Relaxed crystal structures

Fe5Pd3 (C2/m), relaxed in r2SCAN:
{"group": "C2/m", "cell": {"a": 8.15, "b": 8.085, "c": 6.463, "beta": 89.96}, "sites": [["Fe", "4i", 0.1246, 0, 0.1069], ["Fe", "4i", 0.626, 0, 0.117], ["Fe", "8j", 0.3747, 0.251, 0.1153], ["Fe", "4i", 0.1279, 0, 0.645], ["Pd", "4i", 0.6282, 0, 0.6424], ["Pd", "8j", 0.3768, 0.2585, 0.643]]}

Fe2NiPd (Pmma), relaxed in r2SCAN:
{"group": "Pmma", "cell": {"a": 4.289, "b": 5.27, "c": 4.462}, "sites": [["Fe", "4k", 0.25, 0.223, 0.1899], ["Ni", "2e", 0.25, 0, 0.677], ["Pd", "2f", 0.25, 0.5, 0.6977]]}

Fe2NiPd (Pmma), relaxed in r2SCAN:
{"group": "Pmma", "cell": {"a": 3.897, "b": 3.299, "c": 7.748}, "sites": [["Fe", "2e", 0.25, 0, 0.1217], ["Fe", "2f", 0.25, 0.5, 0.8758], ["Ni", "2e", 0.25, 0, 0.6406], ["Pd", "2f", 0.25, 0.5, 0.3763]]}

FePd (C2/m), relaxed in r2SCAN:
{"group": "C2/m", "cell": {"a": 7.499, "b": 7.775, "c": 5.952, "beta": 108.09}, "sites": [["Fe", "4i", 0.2212, 0, -0.0078], ["Fe", "4g", 0, 0.2449, 0], ["Fe", "4i", 0.9055, 0, 0.6498], ["Pd", "4i", 0.4254, 0, 0.6926], ["Pd", "8j", 0.1697, 0.2494, 0.6792]]}

Fe4Pt3Au (P4/mmm), relaxed in r2SCAN:
{"group": "P4/mmm", "cell": {"a": 5.459, "c": 3.799}, "sites": [["Fe", "4k", 0.2569, 0.2569, 0.5], ["Au", "1a", 0, 0, 0], ["Pt", "1c", 0.5, 0.5, 0], ["Pt", "2f", 0, 0.5, 0]]}

Fe5Pt4Au (P4/m), relaxed in r2SCAN:
{"group": "P4/m", "cell": {"a": 6.103, "c": 3.785}, "sites": [["Fe", "4k", 0.1006, 0.3097, 0.5], ["Fe", "1d", 0.5, 0.5, 0.5], ["Au", "1a", 0, 0, 0], ["Pt", "4j", 0.3992, 0.2008, 0]]}

Fe2PtGe (P4/mmm), relaxed in r2SCAN:
{"group": "P4/mmm", "cell": {"a": 3.687, "c": 4.001}, "sites": [["Ge", "1a", 0, 0, 0], ["Pt", "1c", 0.5, 0.5, 0], ["Fe", "2e", 0, 0.5, 0.5]]}

Fe5Pt4Au (P4/nmm), relaxed in r2SCAN:
{"group": "P4/nmm", "origin": 2, "cell": {"a": 2.746, "c": 37.505}, "sites": [["Fe", "2c", 0.25, 0.25, 0.0221], ["Fe", "2c", 0.25, 0.25, 0.1202], ["Fe", "2c", 0.25, 0.25, 0.219], ["Fe", "2c", 0.25, 0.25, 0.3178], ["Fe", "2c", 0.25, 0.25, 0.4163], ["Pt", "2c", 0.25, 0.25, 0.9301], ["Pt", "2c", 0.25, 0.25, 0.8303], ["Pt", "2c", 0.25, 0.25, 0.7316], ["Pt", "2c", 0.25, 0.25, 0.6326], ["Au", "2c", 0.25, 0.25, 0.5314]]}

Fe5Pt4Au (P4/mmm), relaxed in r2SCAN:
{"group": "P4/mmm", "cell": {"a": 2.736, "c": 18.844}, "sites": [["Au", "1a", 0, 0, 0], ["Fe", "2h", 0.5, 0.5, 0.1062], ["Pt", "2g", 0, 0, 0.204], ["Fe", "2h", 0.5, 0.5, 0.3027], ["Pt", "2g", 0, 0, 0.4014], ["Fe", "1d", 0.5, 0.5, 0.5]]}
